Relaxed crystal structures

K2BeS2 (Ibam), relaxed in r2SCAN:
{"group": "Ibam", "cell": {"a": 6.557, "b": 12.433, "c": 5.769}, "sites": [["K", "8j", 0.1685, 0.3539, 0], ["Be", "4a", 0, 0, 0.25], ["S", "8j", 0.1701, 0.0943, 0]]}

PbMg7S8 (F-43m), relaxed in HSE06:
{"group": "F-43m", "cell": {"a": 11.57}, "sites": [["Pb", "4a", 0, 0, 0], ["Mg", "4b", 0.5, 0.5, 0.5], ["Mg", "24g", 0.9995, 0.25, 0.25], ["S", "16e", 0.1372, 0.1372, 0.1372], ["S", "16e", 0.6252, 0.6252, 0.6252]]}

Be4Se3S (P3m1), relaxed in HSE06:
{"group": "P3m1", "cell": {"a": 3.581, "c": 11.791}, "sites": [["Be", "1b", "1/3", "2/3", 0], ["S", "1b", "1/3", "2/3", 0.1785], ["Be", "1c", "2/3", "1/3", 0.2337], ["Se", "1c", "2/3", "1/3", 0.4239], ["Be", "1b", "1/3", "2/3", 0.4893], ["Se", "1b", "1/3", "2/3", 0.6787], ["Be", "1c", "2/3", "1/3", 0.744], ["Se", "1c", "2/3", "1/3", 0.9333]]}

Be2SeS (P3m1), relaxed in HSE06:
{"group": "P3m1", "cell": {"a": 3.531, "c": 17.427}, "sites": [["Be", "1b", "1/3", "2/3", 0], ["S", "1b", "1/3", "2/3", 0.1207], ["Be", "1c", "2/3", "1/3", 0.1596], ["S", "1c", "2/3", "1/3", 0.2809], ["Be", "1b", "1/3", "2/3", 0.3198], ["S", "1b", "1/3", "2/3", 0.4411], ["Be", "1c", "2/3", "1/3", 0.4792], ["Se", "1c", "2/3", "1/3", 0.6078], ["Be", "1b", "1/3", "2/3", 0.653], ["Se", "1b", "1/3", "2/3", 0.781], ["Be", "1c", "2/3", "1/3", 0.8261], ["Se", "1c", "2/3", "1/3", 0.9541]]}

Be6TeS5 (P3m1), relaxed in r2SCAN:
{"group": "P3m1", "cell": {"a": 3.536, "c": 17.459}, "sites": [["Be", "1b", "1/3", "2/3", 0], ["S", "1b", "1/3", "2/3", 0.1194], ["Be", "1c", "2/3", "1/3", 0.1585], ["S", "1c", "2/3", "1/3", 0.2799], ["Be", "1b", "1/3", "2/3", 0.3192], ["S", "1b", "1/3", "2/3", 0.4406], ["Be", "1c", "2/3", "1/3", 0.4798], ["S", "1c", "2/3", "1/3", 0.6013], ["Be", "1b", "1/3", "2/3", 0.6405], ["S", "1b", "1/3", "2/3", 0.7621], ["Be", "1c", "2/3", "1/3", 0.7998], ["Te", "1c", "2/3", "1/3", 0.9399]]}

Be8Se3S5 (P3m1), relaxed in HSE06:
{"group": "P3m1", "cell": {"a": 3.506, "c": 23.059}, "sites": [["Be", "1b", "1/3", "2/3", 0], ["S", "1b", "1/3", "2/3", 0.0912], ["Be", "1c", "2/3", "1/3", 0.1208], ["S", "1c", "2/3", "1/3", 0.2124], ["Be", "1b", "1/3", "2/3", 0.2421], ["S", "1b", "1/3", "2/3", 0.3337], ["Be", "1c", "2/3", "1/3", 0.3634], ["S", "1c", "2/3", "1/3", 0.455], ["Be", "1b", "1/3", "2/3", 0.4847], ["S", "1b", "1/3", "2/3", 0.5764], ["Be", "1c", "2/3", "1/3", 0.6055], ["Se", "1c", "2/3", "1/3", 0.7026], ["Be", "1b", "1/3", "2/3", 0.7372], ["Se", "1b", "1/3", "2/3", 0.8338], ["Be", "1c", "2/3", "1/3", 0.8683], ["Se", "1c", "2/3", "1/3", 0.9649]]}

Be8Se3S5 (P-4), relaxed in HSE06:
{"group": "P-4", "cell": {"a": 4.965, "c": 9.914}, "sites": [["S", "1a", 0, 0, 0], ["S", "1b", 0, 0, 0.5], ["S", "1c", 0.5, 0.5, 0], ["Se", "1d", 0.5, 0.5, 0.5], ["Se", "2g", 0, 0.5, 0.2471], ["S", "2g", 0, 0.5, 0.7535], ["Be", "4h", 0.2599, 0.2425, 0.12], ["Be", "4h", 0.7673, 0.7487, 0.6267]]}

Be8Se3S5 (Cm), relaxed in HSE06:
{"group": "Cm", "cell": {"a": 12.131, "b": 7.004, "c": 5.766, "beta": 90}, "sites": [["Be", "2a", 0, 0, 0.988], ["Be", "2a", 0.4944, 0, 0.9885], ["Be", "4b", 0.2527, 0.242, 0.0061], ["Be", "2a", 0.1723, 0, 0.507], ["Be", "2a", 0.6725, 0, 0.4894], ["Be", "4b", 0.4113, 0.2498, 0.5081], ["Se", "2a", 0.0003, 0, 0.3747], ["Se", "2a", 0.499, 0, 0.3724], ["S", "4b", 0.2507, 0.2475, 0.375], ["S", "2a", 0.1682, 0, 0.8761], ["Se", "2a", 0.6681, 0, 0.8736], ["S", "4b", 0.4151, 0.2502, 0.8739]]}
